Relaxed surfaces of V3AlC2 (P63/mmc)

Miller indices refer to the conventional cell with roughly a = 2.9 Å, c = 17.9 Å. A slab's termination, or an adsorbate's site, needn't be the most stable one. Unless it was free, the lattice is the bulk crystal's, which may come from another functional.

A (0001) slab (2 Al, 4 C and 6 V atoms), relaxed in r2SCAN with the first 5 atoms held:
12
Lattice="2.9052 0 0 -1.4526 2.516 0 0 0 30.2585" pbc="T T F"
V 0 0 11.745
C 1.453 0.839 12.981
V 0 1.677 14.049
Al 0 0 16.21
V 0 1.677 18.371
Al 0 0 7.285
V 1.453 0.839 9.432
C 0 1.677 10.509
C 1.453 0.839 19.434
V 0 0 20.658
C 0 1.677 21.93
V 1.453 0.839 22.911

A (10-10) slab (10 Al, 20 C and 30 V atoms), relaxed in r2SCAN:
60
Lattice="2.9052 0 0 0 17.8594 0 0 0 29.6559" pbc="T T F"
Al 0 4.465 7.456
V 1.453 2.349 8.365
V 1.453 6.58 8.365
C 0 1.156 8.895
C 0 7.773 8.895
V 1.453 0.073 9.9
Al 1.453 4.465 9.934
V 1.453 8.857 9.9
C 0 10.201 10.549
C 0 16.588 10.549
V 0 2.304 10.672
V 0 6.626 10.672
V 1.453 11.156 11.448
V 1.453 15.633 11.448
C 1.453 1.217 11.498
C 1.453 7.713 11.498
Al 0 13.395 12.205
V 0 0.02 12.355
Al 0 4.465 12.362
V 0 8.909 12.355
C 1.453 10.158 13.128
C 1.453 16.631 13.128
V 1.453 2.309 13.167
V 1.453 6.621 13.167
C 0 1.238 14.004
C 0 7.691 14.004
V 0 11.235 13.977
V 0 15.554 13.977
V 1.453 0 14.828
V 1.453 8.93 14.828
Al 1.453 13.395 14.753
Al 1.453 4.465 14.903
V 0 2.305 15.679
V 0 6.624 15.679
C 0 10.168 15.652
C 0 16.621 15.652
C 1.453 1.228 16.528
C 1.453 7.701 16.528
V 1.453 11.239 16.489
V 1.453 15.55 16.489
V 0 8.95 17.301
Al 0 13.395 17.294
V 0 17.839 17.301
Al 0 4.465 17.451
V 1.453 2.226 18.208
V 1.453 6.703 18.208
C 1.453 10.146 18.158
C 1.453 16.643 18.158
V 0 11.234 18.984
V 0 15.555 18.984
C 0 1.272 19.107
C 0 7.658 19.107
Al 1.453 13.395 19.722
V 1.453 9.003 19.756
V 1.453 17.786 19.756
C 0 10.086 20.761
C 0 16.703 20.761
V 1.453 11.279 21.29
V 1.453 15.51 21.29
Al 0 13.395 22.2

A (10-11) slab (10 Al, 20 C and 30 V atoms), relaxed in r2SCAN with the first 32 atoms held:
60
Lattice="2.9052 0 0 1.4526 18.0357 0 0 0 29.6221" pbc="T T F"
V 1.453 17.334 11.64
C 1.453 7.034 11.883
Al 2.905 3.719 12.263
C 2.905 15.993 12.298
V 1.453 10.539 12.377
V 1.453 1.462 12.792
V 2.905 8.14 12.886
V 1.453 14.818 12.979
V 1.453 5.742 13.395
C 2.905 0.288 13.473
Al 2.905 12.562 13.508
C 1.453 9.247 13.888
V 2.905 16.983 14.131
C 2.905 6.683 14.374
Al 1.453 3.368 14.754
C 1.453 15.642 14.789
V 2.905 10.188 14.868
V 2.905 1.111 15.283
V 1.453 7.789 15.377
V 2.905 14.467 15.471
V 2.905 5.391 15.886
Al 1.453 12.211 16
C 2.905 17.973 15.965
C 2.905 8.896 16.38
V 1.453 16.632 16.623
C 1.453 6.332 16.866
Al 2.905 3.017 17.246
C 2.905 15.291 17.281
V 1.453 9.837 17.359
V 1.453 0.76 17.775
V 2.905 7.438 17.868
V 1.453 14.116 17.962
Al 2.905 4.404 7.446
V 1.453 2.159 8.035
C 2.905 0.901 8.393
V 1.453 6.397 8.638
V 2.905 17.722 9.239
C 2.905 7.503 9.336
C 1.453 16.291 9.71
Al 1.453 4.052 9.871
V 2.905 1.798 10.309
V 1.453 8.447 10.501
V 2.905 15.228 10.482
V 2.905 6.095 10.907
C 1.453 0.607 10.978
Al 1.453 12.972 11.013
C 2.905 9.669 11.339
V 1.453 5.096 18.391
Al 2.905 11.836 18.48
C 1.453 17.707 18.534
C 1.453 8.532 18.868
V 2.905 16.275 18.993
C 2.905 5.896 19.427
V 2.905 9.484 19.884
C 1.453 15.069 19.853
V 1.453 7.135 20.246
V 2.905 13.831 20.247
Al 1.453 11.638 20.931
C 2.905 8.052 21.426
V 1.453 9.132 22.068

A (20-21) slab (18 Al, 36 C and 54 V atoms), relaxed in r2SCAN with the first 61 atoms held:
108
Lattice="2.9052 0 0 1.4526 35.8073 0 0 0 29.2576" pbc="T T F"
C 2.905 16.347 11.481
C 1.453 7.38 11.69
V 2.905 19.878 11.729
Al 1.453 31 11.672
V 1.453 10.911 11.939
V 2.905 24.189 12.033
V 1.453 35.454 11.986
V 1.453 15.222 12.242
Al 2.905 4.1 12.3
C 2.905 27.72 12.282
C 1.453 18.753 12.491
V 2.905 8.554 12.613
C 2.905 34.162 12.736
Al 2.905 13.008 12.927
C 1.453 25.195 12.945
V 1.453 1.886 12.984
V 2.905 17.462 13.241
V 1.453 28.726 13.193
V 1.453 6.197 13.288
C 1.453 9.728 13.537
V 1.453 33.038 13.497
Al 2.905 21.915 13.554
C 2.905 0.761 13.746
V 2.905 26.369 13.868
C 1.453 16.17 13.99
C 2.905 7.203 14.2
V 1.453 19.701 14.239
Al 2.905 30.823 14.182
V 2.905 10.734 14.448
V 1.453 24.012 14.543
V 2.905 35.277 14.496
Al 1.453 3.923 14.809
V 2.905 15.046 14.752
C 1.453 27.543 14.792
C 2.905 18.577 15.001
V 1.453 8.377 15.123
C 1.453 33.985 15.245
Al 1.453 12.831 15.437
V 2.905 1.709 15.494
C 2.905 25.019 15.454
V 2.905 28.55 15.703
V 2.905 6.02 15.798
V 1.453 17.285 15.75
C 2.905 9.551 16.046
V 2.905 32.861 16.007
Al 1.453 21.739 16.064
C 1.453 0.585 16.256
V 1.453 26.193 16.378
C 2.905 15.993 16.5
C 1.453 7.027 16.709
V 2.905 19.524 16.749
Al 1.453 30.646 16.692
V 1.453 10.558 16.958
V 1.453 35.1 17.005
V 2.905 23.835 17.053
Al 2.905 3.747 17.319
V 1.453 14.869 17.262
C 2.905 27.366 17.301
C 1.453 18.4 17.51
V 2.905 8.2 17.633
C 2.905 33.808 17.755
Al 2.905 4.445 7.45
V 1.453 2.243 8.193
V 1.453 6.52 8.496
C 2.905 1.012 8.638
Al 2.905 22.263 8.688
C 2.905 7.677 9.116
V 1.453 20.065 9.435
V 2.905 35.665 9.567
V 1.453 24.334 9.739
Al 1.453 4.265 9.892
C 2.905 18.839 9.893
C 1.453 34.268 10.138
V 1.453 8.691 10.207
C 2.905 25.48 10.367
V 2.905 2.045 10.484
V 2.905 6.38 10.781
V 1.453 17.693 10.846
C 2.905 9.998 10.966
V 2.905 33.26 10.983
Al 1.453 22.087 11.136
C 1.453 0.905 11.235
V 1.453 26.489 11.472
Al 2.905 12.629 17.94
V 1.453 1.465 18.013
C 1.453 24.75 18.026
V 2.905 17.064 18.135
V 1.453 28.364 18.209
V 1.453 5.898 18.313
V 1.453 32.682 18.513
C 1.453 9.36 18.554
V 2.905 26.053 18.785
C 2.905 0.453 18.856
C 1.453 15.931 19.091
Al 2.905 30.465 19.107
C 2.905 6.769 19.293
V 2.905 34.866 19.421
V 2.905 10.378 19.502
V 2.905 14.731 19.575
C 1.453 27.066 19.877
V 1.453 8.06 20.025
Al 1.453 12.595 20.404
C 1.453 33.714 20.355
V 2.905 28.218 20.504
V 2.905 32.484 20.803
C 2.905 9.056 21.138
Al 1.453 30.287 21.554
V 1.453 10.175 21.707

A (10-12) slab (10 Al, 20 C and 30 V atoms), relaxed in r2SCAN:
60
Lattice="2.9052 0 0 0 18.5547 0 0 0 28.7254" pbc="T T F"
V 1.453 6.041 7.536
C 0 7.012 8.317
Al 1.453 3.443 8.355
V 0 1.198 8.739
C 1.453 18.477 8.951
V 1.453 7.779 9.606
V 0 17.18 9.647
V 0 5.416 9.684
C 1.453 15.712 9.911
C 0 8.888 10.539
V 0 14.559 10.528
Al 1.453 12.265 10.717
Al 0 2.928 10.776
C 1.453 6.237 10.809
V 1.453 0.606 10.954
C 0 17.888 11.475
V 1.453 9.608 11.638
V 0 7.182 11.961
V 1.453 16.503 11.989
V 1.453 4.78 12.148
C 0 15.095 12.412
C 1.453 8.197 13.039
V 1.453 13.84 12.956
Al 0 11.523 13.064
Al 1.453 2.24 13.189
C 0 5.574 13.243
V 0 18.498 13.367
C 1.453 17.24 13.888
V 0 8.997 14.141
V 1.453 6.548 14.363
V 0 15.825 14.363
V 0 4.099 14.584
C 1.453 14.411 14.837
V 0 13.153 15.359
C 0 7.522 15.482
Al 1.453 10.856 15.536
Al 0 1.573 15.662
C 1.453 4.899 15.686
V 1.453 17.811 15.77
C 0 16.556 16.314
V 1.453 8.316 16.578
V 1.453 15.148 16.736
V 0 5.915 16.764
V 1.453 3.488 17.088
C 0 13.763 17.25
V 1.453 12.49 17.771
C 1.453 6.859 17.917
Al 0 10.168 17.95
Al 1.453 0.831 18.009
C 0 4.208 18.187
V 0 17.091 18.197
C 1.453 15.939 18.815
V 0 7.68 19.041
V 1.453 5.317 19.12
V 0 14.471 19.079
C 1.453 13.174 19.775
V 0 11.898 19.987
C 0 6.084 20.408
Al 1.453 9.653 20.371
V 1.453 7.055 21.19
